Relaxed structures from a DFT study of AlH2 adsorbed on Al-terminated γ-TiAl(110)

They can include metastable forms and reference structures, such as a clean host or a free molecule. Learned potentials proposed many of the starting structures, and made any amorphous part.

A slab (Al49H2Ti36), relaxed in rev-vdW-DF2 with the first 48 atoms held:
87
Lattice="12.1905 0 0 -4.0635 11.2331 0 0 0 25" pbc="T T F"
Al 0 1.404 6
Al 4.064 1.404 6
Al 8.127 1.404 6
Al 0 4.212 6
Al 4.064 4.212 6
Al 8.127 4.212 6
Al 0 7.021 6
Al 4.064 7.021 6
Al 8.127 7.021 6
Al 0 9.829 6
Al 4.064 9.829 6
Al 8.127 9.829 6
Ti 2.032 0 7.404
Ti 6.095 0 7.404
Ti 10.159 0 7.404
Ti 2.032 2.808 7.404
Ti 6.095 2.808 7.404
Ti 10.159 2.808 7.404
Ti -2.032 5.617 7.404
Ti 2.032 5.617 7.404
Ti 6.095 5.617 7.404
Ti -2.032 8.425 7.404
Ti 2.032 8.425 7.404
Ti 6.095 8.425 7.404
Al 0 1.404 8.808
Al 4.064 1.404 8.808
Al 8.127 1.404 8.808
Al 0 4.212 8.808
Al 4.064 4.212 8.808
Al 8.127 4.212 8.808
Al 0 7.021 8.808
Al 4.064 7.021 8.808
Al 8.127 7.021 8.808
Al 0 9.829 8.808
Al 4.064 9.829 8.808
Al 8.127 9.829 8.808
Ti 2.032 0 10.212
Ti 6.095 0 10.212
Ti 10.159 0 10.212
Ti 2.032 2.808 10.212
Ti 6.095 2.808 10.212
Ti 10.159 2.808 10.212
Ti -2.032 5.617 10.212
Ti 2.032 5.617 10.212
Ti 6.095 5.617 10.212
Ti -2.032 8.425 10.212
Ti 2.032 8.425 10.212
Ti 6.095 8.425 10.212
Al 0.004 1.412 11.64
Al 4.072 1.406 11.631
Al 8.125 1.395 11.623
Al 4.064 4.214 11.642
Al 8.127 4.223 11.623
Al 0.002 7.016 11.638
Al 4.059 7.012 11.642
Al 8.126 7.032 11.628
Al 0.004 9.829 11.635
Al 4.062 9.82 11.636
Al 8.127 9.839 11.634
Al -0.004 4.21 11.651
Ti 2.053 0.018 13.041
Ti 6.137 2.808 13.028
Ti 10.103 2.812 13.036
Ti 6.113 5.625 13.045
Ti 10.135 5.631 13.049
Ti -2.04 8.446 13.037
Ti 6.101 8.435 13.046
Ti 2.041 11.223 13.04
Ti 10.145 0.008 13.052
Ti 2.041 2.812 13.056
Ti 2.034 5.583 13.1
Ti 2.028 8.398 13.055
Al 4.121 1.409 14.344
Al -0.044 1.426 14.351
Al 8.118 1.398 14.364
Al 4.162 4.209 14.374
Al 8.129 4.224 14.373
Al -0.028 7.039 14.354
Al 4.08 7.015 14.377
Al 8.13 7.041 14.364
Al 0.007 9.839 14.363
Al 4.061 9.819 14.362
Al 8.126 9.856 14.362
Al -0.204 4.251 14.517
Al 1.861 3.177 15.676
H 0.382 4.14 16.134
H 2.369 2.881 17.163

A slab (Al49H2Ti36), relaxed in rev-vdW-DF2 with the first 48 atoms held:
87
Lattice="12.1905 0 0 -4.0635 11.2331 0 0 0 25" pbc="T T F"
Al 0 1.404 6
Al 4.064 1.404 6
Al 8.127 1.404 6
Al 0 4.212 6
Al 4.064 4.212 6
Al 8.127 4.212 6
Al 0 7.021 6
Al 4.064 7.021 6
Al 8.127 7.021 6
Al 0 9.829 6
Al 4.064 9.829 6
Al 8.127 9.829 6
Ti 2.032 0 7.404
Ti 6.095 0 7.404
Ti 10.159 0 7.404
Ti 2.032 2.808 7.404
Ti 6.095 2.808 7.404
Ti 10.159 2.808 7.404
Ti -2.032 5.617 7.404
Ti 2.032 5.617 7.404
Ti 6.095 5.617 7.404
Ti -2.032 8.425 7.404
Ti 2.032 8.425 7.404
Ti 6.095 8.425 7.404
Al 0 1.404 8.808
Al 4.064 1.404 8.808
Al 8.127 1.404 8.808
Al 0 4.212 8.808
Al 4.064 4.212 8.808
Al 8.127 4.212 8.808
Al 0 7.021 8.808
Al 4.064 7.021 8.808
Al 8.127 7.021 8.808
Al 0 9.829 8.808
Al 4.064 9.829 8.808
Al 8.127 9.829 8.808
Ti 2.032 0 10.212
Ti 6.095 0 10.212
Ti 10.159 0 10.212
Ti 2.032 2.808 10.212
Ti 6.095 2.808 10.212
Ti 10.159 2.808 10.212
Ti -2.032 5.617 10.212
Ti 2.032 5.617 10.212
Ti 6.095 5.617 10.212
Ti -2.032 8.425 10.212
Ti 2.032 8.425 10.212
Ti 6.095 8.425 10.212
Al 0 1.412 11.643
Al 4.056 1.408 11.639
Al 8.134 1.408 11.638
Al 0 4.212 11.636
Al 4.071 4.207 11.639
Al 8.12 4.207 11.639
Al -0.003 7.023 11.632
Al 4.068 7.019 11.636
Al 8.126 7.021 11.637
Al -0.002 9.83 11.633
Al 4.067 9.828 11.633
Al 8.126 9.835 11.637
Ti 6.097 0.001 13.028
Ti -2.026 5.624 13.042
Ti 2.024 5.627 13.041
Ti 6.098 5.606 13.048
Ti 2.032 8.421 13.024
Ti 2.033 0.014 13.063
Ti 10.156 0.013 13.062
Ti 2.044 2.816 13.067
Ti 6.093 2.762 13.081
Ti 10.149 2.817 13.067
Ti -2.039 8.437 13.051
Ti 6.102 8.432 13.051
Al -0.02 9.849 14.35
Al 0 1.416 14.369
Al 0 4.222 14.365
Al 4.066 4.231 14.367
Al 8.125 4.229 14.365
Al -0.002 7.037 14.36
Al 4.067 7.033 14.357
Al 8.126 7.025 14.358
Al 4.084 9.845 14.353
Al 8.125 9.841 14.363
Al 3.913 1.445 14.52
Al 8.283 1.445 14.521
Al 6.099 0.563 15.55
H 4.713 1.247 16.28
H 7.489 1.263 16.268

A slab (Al49H2Ti36), relaxed in rev-vdW-DF2 with the first 48 atoms held:
87
Lattice="12.1905 0 0 -4.0635 11.2331 0 0 0 25" pbc="T T F"
Al 0 1.404 6
Al 4.064 1.404 6
Al 8.127 1.404 6
Al 0 4.212 6
Al 4.064 4.212 6
Al 8.127 4.212 6
Al 0 7.021 6
Al 4.064 7.021 6
Al 8.127 7.021 6
Al 0 9.829 6
Al 4.064 9.829 6
Al 8.127 9.829 6
Ti 2.032 0 7.404
Ti 6.095 0 7.404
Ti 10.159 0 7.404
Ti 2.032 2.808 7.404
Ti 6.095 2.808 7.404
Ti 10.159 2.808 7.404
Ti -2.032 5.617 7.404
Ti 2.032 5.617 7.404
Ti 6.095 5.617 7.404
Ti -2.032 8.425 7.404
Ti 2.032 8.425 7.404
Ti 6.095 8.425 7.404
Al 0 1.404 8.808
Al 4.064 1.404 8.808
Al 8.127 1.404 8.808
Al 0 4.212 8.808
Al 4.064 4.212 8.808
Al 8.127 4.212 8.808
Al 0 7.021 8.808
Al 4.064 7.021 8.808
Al 8.127 7.021 8.808
Al 0 9.829 8.808
Al 4.064 9.829 8.808
Al 8.127 9.829 8.808
Ti 2.032 0 10.212
Ti 6.095 0 10.212
Ti 10.159 0 10.212
Ti 2.032 2.808 10.212
Ti 6.095 2.808 10.212
Ti 10.159 2.808 10.212
Ti -2.032 5.617 10.212
Ti 2.032 5.617 10.212
Ti 6.095 5.617 10.212
Ti -2.032 8.425 10.212
Ti 2.032 8.425 10.212
Ti 6.095 8.425 10.212
Al -0.005 1.409 11.639
Al 4.075 1.411 11.637
Al 8.119 1.379 11.614
Al -0.011 4.207 11.633
Al 4.069 4.224 11.643
Al 8.132 4.218 11.607
Al -0.015 7.017 11.629
Al 8.143 7.038 11.618
Al 0.001 9.837 11.639
Al 4.052 9.799 11.638
Al 8.136 9.853 11.634
Al 4.062 7.008 11.652
Ti 2.039 2.827 12.98
Ti 6.171 2.814 13.02
Ti 10.076 2.792 13.012
Ti 6.182 5.628 13.032
Ti 10.133 5.616 13.024
Ti 6.147 8.427 13.037
Ti -2.031 8.468 13.035
Ti 2.052 11.205 13.047
Ti 6.05 11.212 13.044
Ti 2.051 0.054 13.081
Ti 1.984 5.602 13.112
Ti 1.988 8.368 13.087
Al -0.111 1.416 14.35
Al 4.188 4.236 14.347
Al 4.178 1.433 14.359
Al 8.117 1.374 14.365
Al -0.152 4.186 14.36
Al 8.144 4.219 14.358
Al -0.166 7.019 14.407
H 1.7 6.996 14.401
Al 4.169 7.003 14.35
Al 8.155 7.046 14.36
Al -0.01 9.848 14.379
Al 4.061 9.772 14.357
Al 8.131 9.862 14.362
Al 2.029 2.865 15.549
H 2.025 2.871 17.144

A slab (Al49H2Ti36), relaxed in rev-vdW-DF2 with the first 48 atoms held:
87
Lattice="12.1905 0 0 -4.0635 11.2331 0 0 0 25" pbc="T T F"
Al 0 1.404 6
Al 4.064 1.404 6
Al 8.127 1.404 6
Al 0 4.212 6
Al 4.064 4.212 6
Al 8.127 4.212 6
Al 0 7.021 6
Al 4.064 7.021 6
Al 8.127 7.021 6
Al 0 9.829 6
Al 4.064 9.829 6
Al 8.127 9.829 6
Ti 2.032 0 7.404
Ti 6.095 0 7.404
Ti 10.159 0 7.404
Ti 2.032 2.808 7.404
Ti 6.095 2.808 7.404
Ti 10.159 2.808 7.404
Ti -2.032 5.617 7.404
Ti 2.032 5.617 7.404
Ti 6.095 5.617 7.404
Ti -2.032 8.425 7.404
Ti 2.032 8.425 7.404
Ti 6.095 8.425 7.404
Al 0 1.404 8.808
Al 4.064 1.404 8.808
Al 8.127 1.404 8.808
Al 0 4.212 8.808
Al 4.064 4.212 8.808
Al 8.127 4.212 8.808
Al 0 7.021 8.808
Al 4.064 7.021 8.808
Al 8.127 7.021 8.808
Al 0 9.829 8.808
Al 4.064 9.829 8.808
Al 8.127 9.829 8.808
Ti 2.032 0 10.212
Ti 6.095 0 10.212
Ti 10.159 0 10.212
Ti 2.032 2.808 10.212
Ti 6.095 2.808 10.212
Ti 10.159 2.808 10.212
Ti -2.032 5.617 10.212
Ti 2.032 5.617 10.212
Ti 6.095 5.617 10.212
Ti -2.032 8.425 10.212
Ti 2.032 8.425 10.212
Ti 6.095 8.425 10.212
Al -0.011 1.399 11.633
Al 4.066 1.406 11.634
Al 8.132 1.4 11.644
Al -0.011 4.216 11.633
Al 4.066 4.213 11.633
Al 8.132 4.215 11.643
Al 0.001 7.024 11.63
Al 4.066 7.022 11.635
Al 8.128 7.012 11.64
Al 0.002 9.833 11.631
Al 4.067 9.835 11.643
Al 8.126 9.821 11.631
Ti 2.038 0.002 13.008
Ti 1.978 2.81 12.951
Ti 2.039 5.615 13.012
Ti -2.026 8.419 13.033
Ti 2.036 8.433 13.04
Ti 6.084 0.012 13.066
Ti 10.188 0.003 13.075
Ti 6.12 2.809 13.065
Ti 10.148 2.806 13.066
Ti -2.007 5.607 13.07
Ti 6.086 5.609 13.068
Ti 6.099 8.422 13.052
Al 4.07 1.415 14.399
Al 8.138 1.397 14.377
Al 4.073 4.201 14.398
Al 8.139 4.218 14.377
Al 0.016 7.028 14.356
Al 4.051 7.018 14.369
Al 8.136 7.015 14.362
Al -0.01 9.837 14.367
Al 4.066 9.833 14.362
Al 8.149 9.816 14.357
Al -0.044 1.372 14.484
Al -0.043 4.245 14.484
Al 1.835 2.807 15.613
H 0.716 1.593 16.164
H 0.717 4.02 16.167
